Relaxed crystal structures

Ti2W3As4 (P42/m), relaxed in r2SCAN:
{"group": "P4_2/m", "cell": {"a": 9.607, "c": 3.369}, "sites": [["Ti", "4j", 0.31, 0.1235, 0], ["W", "2c", 0, 0.5, 0], ["W", "4j", 0.3756, 0.8033, 0], ["As", "4j", 0.0594, 0.2184, 0], ["As", "4j", 0.2829, 0.5558, 0]]}

TiRuAs (P-62m), relaxed in r2SCAN:
{"group": "P-62m", "cell": {"a": 6.405, "c": 3.775}, "sites": [["Ti", "3g", 0.5813, 0, 0.5], ["Ru", "3f", 0.2493, 0, 0], ["As", "2c", "1/3", "2/3", 0], ["As", "1b", 0, 0, 0.5]]}

Zr3Ti2As3 (P63/mcm), relaxed in r2SCAN:
{"group": "P6_3/mcm", "cell": {"a": 7.849, "c": 5.361}, "sites": [["Ti", "4d", "1/3", "2/3", 0], ["Zr", "6g", 0.2573, 0, 0.25], ["As", "6g", 0.6094, 0, 0.25]]}

TiRuAs (Ima2), relaxed in r2SCAN:
{"group": "Ima2", "cell": {"a": 7.355, "b": 11.183, "c": 6.489}, "sites": [["Ti", "4b", 0.25, 0.0005, 0.669], ["Ti", "4b", 0.25, 0.3049, 0.5449], ["Ti", "4b", 0.25, 0.7184, 0.5262], ["Ru", "4a", 0, 0, -0.0002], ["Ru", "8c", 0.0404, 0.1236, 0.374], ["As", "8c", 0.0029, 0.3331, 0.2484], ["As", "4b", 0.25, 0.9641, 0.2536]]}

Ti5CuAs3 (P63/mcm), relaxed in r2SCAN:
{"group": "P6_3/mcm", "cell": {"a": 7.718, "c": 5.239}, "sites": [["Ti", "4d", "1/3", "2/3", 0], ["Ti", "6g", 0.2765, 0, 0.25], ["As", "6g", 0.6198, 0, 0.25], ["Cu", "2b", 0, 0, 0]]}

ZrTiAs (Pnma), relaxed in PBEsol:
{"group": "Pnma", "cell": {"a": 6.844, "b": 3.628, "c": 8.314}, "sites": [["Zr", "4c", 0.0443, 0.25, 0.6692], ["Ti", "4c", 0.1319, 0.25, 0.0601], ["As", "4c", 0.756, 0.25, 0.1376]]}

ZrTiAs (Pnma), relaxed in r2SCAN:
{"group": "Pnma", "cell": {"a": 6.909, "b": 3.664, "c": 8.405}, "sites": [["Zr", "4c", 0.0445, 0.25, 0.6672], ["Ti", "4c", 0.1317, 0.25, 0.0582], ["As", "4c", 0.7561, 0.25, 0.1399]]}

Ti5SiAs2 (Cmcm), relaxed in r2SCAN:
{"group": "Cmcm", "cell": {"a": 12.956, "b": 7.513, "c": 5.137}, "sites": [["Ti", "8e", 0.3331, 0, 0], ["Ti", "4c", 0, 0.2579, 0.25], ["Ti", "8g", 0.1236, 0.8666, 0.25], ["Si", "4c", 0, 0.6047, 0.25], ["As", "8g", 0.3089, 0.6903, 0.25]]}

ZrTiAs (P-62m), relaxed in PBEsol:
{"group": "P-62m", "cell": {"a": 6.93, "c": 3.716}, "sites": [["Zr", "3g", 0.5899, 0, 0.5], ["Ti", "3f", 0.248, 0, 0], ["As", "2c", "1/3", "2/3", 0], ["As", "1b", 0, 0, 0.5]]}

Zr3TiAs2 (Pmn21), relaxed in r2SCAN:
{"group": "Pmn2_1", "cell": {"a": 3.701, "b": 7.061, "c": 8.673}, "sites": [["Ti", "2a", 0, 0.8935, 0.058], ["Zr", "2a", 0, 0.3778, 0.4415], ["Zr", "2a", 0, 0.7968, 0.6661], ["Zr", "2a", 0, 0.2908, 0.8337], ["As", "2a", 0, 0.5074, 0.1445], ["As", "2a", 0, -0.0014, 0.3568]]}

HfTi3As2 (Pmn21), relaxed in r2SCAN:
{"group": "Pmn2_1", "cell": {"a": 3.57, "b": 6.761, "c": 8.277}, "sites": [["Ti", "2a", 0, 0.8818, 0.059], ["Ti", "2a", 0, 0.3854, 0.4399], ["Hf", "2a", 0, 0.7941, 0.6665], ["Ti", "2a", 0, 0.296, 0.8339], ["As", "2a", 0, 0.5088, 0.1428], ["As", "2a", 0, -0.0034, 0.36]]}

Ti5GeAs2 (Cmcm), relaxed in r2SCAN:
{"group": "Cmcm", "cell": {"a": 13.194, "b": 7.451, "c": 5.167}, "sites": [["Ti", "8e", 0.3321, 0, 0], ["Ti", "4c", 0, 0.2427, 0.25], ["Ti", "8g", 0.1295, 0.8677, 0.25], ["Ge", "4c", 0, 0.6078, 0.25], ["As", "8g", 0.3091, 0.6912, 0.25]]}

Hf2Ti3SiAs2 (Cmcm), relaxed in r2SCAN:
{"group": "Cmcm", "cell": {"a": 13.023, "b": 7.829, "c": 5.222}, "sites": [["Ti", "8e", 0.3325, 0, 0], ["Ti", "4c", 0, 0.271, 0.25], ["Hf", "8g", 0.1198, 0.8702, 0.25], ["Si", "4c", 0, 0.5983, 0.25], ["As", "8g", 0.3082, 0.6954, 0.25]]}

Zr3Ti2SiAs2 (Cmcm), relaxed in r2SCAN:
{"group": "Cmcm", "cell": {"a": 13.512, "b": 7.863, "c": 5.339}, "sites": [["Ti", "8e", 0.334, 0, 0], ["Zr", "4c", 0, 0.2584, 0.25], ["Zr", "8g", 0.125, 0.8683, 0.25], ["Si", "4c", 0, 0.602, 0.25], ["As", "8g", 0.3044, 0.6943, 0.25]]}

Ti5SiAs2 (I4/mcm), relaxed in PBEsol:
{"group": "I4/mcm", "cell": {"a": 9.839, "c": 4.948}, "sites": [["Ti", "4b", 0, 0.5, 0.25], ["Ti", "16k", 0.0776, 0.2166, 0], ["Si", "4a", 0, 0, 0.25], ["As", "8h", 0.1616, 0.6616, 0]]}

Ti5SiAs2 (I4/mcm), relaxed in r2SCAN:
{"group": "I4/mcm", "cell": {"a": 9.904, "c": 5.006}, "sites": [["Ti", "4b", 0, 0.5, 0.25], ["Ti", "16k", 0.0777, 0.2159, 0], ["Si", "4a", 0, 0, 0.25], ["As", "8h", 0.1611, 0.6611, 0]]}

Ti5SiAs2 (Amm2), relaxed in r2SCAN:
{"group": "Amm2", "cell": {"a": 5.146, "b": 12.95, "c": 7.501}, "sites": [["Ti", "8f", 0.2475, 0.3334, 0], ["Ti", "2a", 0, 0, 0.2543], ["Ti", "4d", 0, 0.1297, 0.8781], ["Ti", "2b", 0.5, 0, 0.7456], ["Ti", "4e", 0.5, 0.1269, 0.124], ["As", "2a", 0, 0, 0.6207], ["Si", "4d", 0, 0.3064, 0.6947], ["As", "2b", 0.5, 0, 0.3831], ["As", "4e", 0.5, 0.3049, 0.3049]]}

Ti5SiAs2 (Fmmm), relaxed in r2SCAN:
{"group": "Fmmm", "cell": {"a": 9.268, "b": 9.156, "c": 11.735}, "sites": [["Ti", "8e", 0.25, 0.25, 0], ["Ti", "16n", 0.1589, 0, 0.1525], ["Ti", "16m", 0, 0.337, 0.1499], ["Si", "8h", 0, 0.1328, 0], ["As", "8g", 0.3557, 0, 0], ["As", "8f", 0.25, 0.25, 0.25]]}
